Relaxed surfaces of MgBi2O6 (P-31m)

Miller indices refer to the conventional cell with roughly a = 5.6 Å, c = 4.4 Å. A slab's termination, or an adsorbate's site, needn't be the most stable one. Unless it was free, the lattice is the bulk crystal's, which may come from another functional.

A (0001) slab (6 Bi, 3 Mg and 18 O atoms), relaxed in r2SCAN+rVV10:
27
Lattice="5.6109 0 0 -2.8055 4.8592 0 0 0 25.5167" pbc="T T F"
O 3.727 0 7.222
O 0.942 1.632 7.222
O -1.863 3.228 7.222
Mg 0 0 8.248
Bi 2.805 1.62 8.241
Bi 0 3.239 8.241
O 1.879 0 9.261
O -0.94 1.627 9.261
O 1.866 3.232 9.261
O 3.731 0 11.74
O 0.94 1.628 11.74
O -1.866 3.231 11.74
Mg 0 0 12.758
Bi 2.805 1.62 12.758
Bi 0 3.239 12.758
O 1.88 0 13.777
O -0.94 1.628 13.777
O 1.866 3.231 13.777
O 3.732 0 16.256
O 0.94 1.627 16.256
O -1.866 3.232 16.256
Mg 0 0 17.269
Bi 2.805 1.62 17.276
Bi 0 3.239 17.276
O 1.884 0 18.295
O -0.942 1.632 18.295
O 1.863 3.228 18.295

A (0001) slab (10 Bi, 5 Mg and 30 O atoms), relaxed in r2SCAN+rVV10 with the first 15 atoms held:
45
Lattice="5.6109 0 0 -2.8055 4.8592 0 0 0 34.537" pbc="T T F"
O 1.879 0 13.777
O -0.94 1.628 13.777
O 1.866 3.232 13.777
O 3.731 0 16.25
O 0.94 1.628 16.25
O -1.866 3.232 16.25
Mg 0 0 17.268
Bi 2.805 1.62 17.268
Bi 0 3.239 17.268
O 1.879 0 18.287
O -0.94 1.628 18.287
O 1.866 3.232 18.287
O 3.731 0 20.76
O 0.94 1.628 20.76
O -1.866 3.232 20.76
O 3.727 0 7.222
O 0.942 1.632 7.222
O -1.863 3.228 7.222
Mg 0 0 8.248
Bi 2.805 1.62 8.241
Bi 0 3.239 8.241
O 1.879 0 9.261
O -0.94 1.627 9.261
O 1.866 3.232 9.261
O 3.731 0 11.74
O 0.94 1.628 11.74
O -1.866 3.231 11.74
Mg 0 0 12.758
Bi 2.805 1.62 12.758
Bi 0 3.239 12.758
Mg 0 0 21.779
Bi 2.805 1.62 21.779
Bi 0 3.239 21.779
O 1.88 0 22.797
O -0.94 1.628 22.797
O 1.866 3.231 22.797
O 3.732 0 25.276
O 0.94 1.627 25.276
O -1.866 3.232 25.276
Mg 0 0 26.289
Bi 2.805 1.62 26.296
Bi 0 3.239 26.296
O 1.884 0 27.315
O -0.942 1.632 27.315
O 1.863 3.228 27.315
